Relaxed surfaces of AlFe5Co2 (Pmma)

Miller indices refer to the conventional cell with roughly a = 4.0 Å, b = 4.0 Å, c = 11.5 Å. A slab's termination, or an adsorbate's site, needn't be the most stable one. Unless it was free, the lattice is the bulk crystal's, which may come from another functional.

A (001) slab (2 Al, 4 Co and 10 Fe atoms, net moment 35 μB), relaxed in r2SCAN:
16
Lattice="3.993 0 0 0 4.0197 0 0 0 24.2786" pbc="T T F"
Al 0 1.005 7.052
Fe 1.996 3.015 7.171
Fe 1.996 1.005 8.569
Fe 0 3.015 8.57
Co 0 1.005 9.973
Co 1.996 3.015 10.008
Fe 1.996 1.005 11.385
Fe 0 3.015 11.399
Fe 0 1.005 12.88
Fe 1.996 3.015 12.893
Co 1.996 1.005 14.271
Co 0 3.015 14.306
Fe 0 1.005 15.709
Fe 1.996 3.015 15.71
Fe 1.996 1.005 17.108
Al 0 3.015 17.227
